Relaxed structures from a DFT study of these cases:
- solid C12H26Br2GeN2 (SMILES CC1C(C)[N](C(C)(C)C)[Ge]([Br])([Br])[N]1C(C)(C)C); molecular crystal, 4 formula units per primitive cell, hypothetical packing copied from the Si analogue, an ordered model of a disordered crystal
- gaseous C12H26Br2GeN2 (SMILES CC1C(C)[N](C(C)(C)C)[Ge]([Br])([Br])[N]1C(C)(C)C); 4 formula units per primitive cell, hypothetical packing copied from the Si analogue, an ordered model of a disordered crystal

They can include metastable forms, forms that only their symmetry keeps from distorting, and reference structures, such as a clean host or a free molecule. Many lattices were held, and may come from another functional.

The crystal (C12H26Br2GeN2), relaxed in rev-vdW-DF2 with the lattice free:
{"group": "P2_1/c", "cell": {"a": 7.127, "b": 15.575, "c": 15.558, "beta": 98.49}, "sites": [["Br", "4e", 0.004, 0.7452, 0.7888], ["Br", "4e", 0.4807, 0.2234, 0.188], ["C", "4e", 0.0568, 0.2368, 0.4833], ["C", "4e", 0.0702, 0.0279, 0.359], ["C", "4e", 0.1443, 0.5361, 0.1728], ["C", "4e", 0.1602, 0.7319, 0.0348], ["C", "4e", 0.1805, 0.5288, 0.2722], ["C", "4e", 0.1881, 0.5777, 0.5284], ["C", "4e", 0.2291, 0.6384, 0.0543], ["C", "4e", 0.2516, 0.037, 0.6349], ["C", "4e", 0.3159, 0.6277, 0.5995], ["C", "4e", 0.3193, 0.5787, 0.6851], ["C", "4e", 0.4303, 0.6256, 0.0328], ["C", "4e", 0.4825, 0.1344, 0.9243], ["Ge", "4e", 0.2461, 0.7197, 0.2064], ["H", "4e", 0.0443, 0.5705, 0.5454], ["H", "4e", 0.0958, 0.5758, 0.3029], ["H", "4e", 0.1023, 0.0385, 0.4297], ["H", "4e", 0.1052, 0.1968, 0.9968], ["H", "4e", 0.1137, 0.1966, 0.5394], ["H", "4e", 0.1178, 0.2141, 0.4262], ["H", "4e", 0.1217, 0.5367, 0.8452], ["H", "4e", 0.1299, 0.5955, 0.0131], ["H", "4e", 0.1407, 0.0359, 0.7919], ["H", "4e", 0.1502, 0.0757, 0.3267], ["H", "4e", 0.1756, 0.5756, 0.7028], ["H", "4e", 0.1776, 0.6088, 0.4643], ["H", "4e", 0.2046, 0.0992, 0.6576], ["H", "4e", 0.2208, 0.7462, 0.4772], ["H", "4e", 0.2262, 0.0374, 0.5633], ["H", "4e", 0.2477, 0.513, 0.5227], ["H", "4e", 0.3316, 0.5389, 0.2971], ["H", "4e", 0.3697, 0.5125, 0.6784], ["H", "4e", 0.3874, 0.1681, 0.8727], ["H", "4e", 0.4054, 0.0309, 0.6561], ["H", "4e", 0.4145, 0.6095, 0.7385], ["H", "4e", 0.4233, 0.07, 0.9328], ["H", "4e", 0.4334, 0.6361, 0.9628], ["H", "4e", 0.4718, 0.1719, 0.4303], ["H", "4e", 0.4834, 0.5606, 0.05], ["H", "4e", 0.4836, 0.17, 0.9857], ["N", "4e", 0.217, 0.6195, 0.1466], ["N", "4e", 0.2366, 0.7141, 0.61]]}

A free molecule (2 Br, 12 C, 1 Ge, 26 H and 2 N atoms), relaxed in rev-vdW-DF2:
43
pbc="F F F"
H -0.779 3.035 0.244
H -2.303 2.129 0.455
H -1.28 1.856 -0.987
H -1.352 -2.385 1.537
H -1.416 -0.994 2.655
H 0.141 -1.508 1.939
H 3.625 0.621 0.116
H 3.087 2.224 -0.467
H 4.052 2.08 1.03
H 1.325 0.534 3.121
H 2.569 -0.372 2.215
H 3.016 1.087 3.145
H 1.412 3.564 0.819
H 2.372 3.357 2.308
H 0.652 2.922 2.305
H -1.815 -3.441 -0.482
H -3.023 -3.158 -1.765
H -3.07 -2.184 -0.282
H -2.94 -0.041 -1.77
H -2.955 -1.105 -3.195
H -1.643 0.089 -2.99
H 0.1 -1.759 -3.23
H -1.201 -2.951 -3.414
H 0.035 -3.177 -2.144
H -0.556 1.123 1.918
H -2.236 -0.271 0.417
Br 1.603 0.659 -2.97
Br 2.733 -1.983 -0.656
N 0.914 0.9 0.425
N -0.597 -0.996 -0.69
C -1.262 2.061 0.095
C -0.937 -1.389 1.744
C 3.258 1.61 0.43
C 2.236 0.635 2.51
C 1.569 2.919 1.697
C -2.396 -2.667 -1.005
C -2.3 -0.616 -2.457
C -0.573 -2.43 -2.676
C -0.505 0.948 0.828
C -1.154 -0.441 0.559
C 1.975 1.5 1.263
C -1.461 -1.657 -1.693
Ge 1.081 -0.33 -0.904
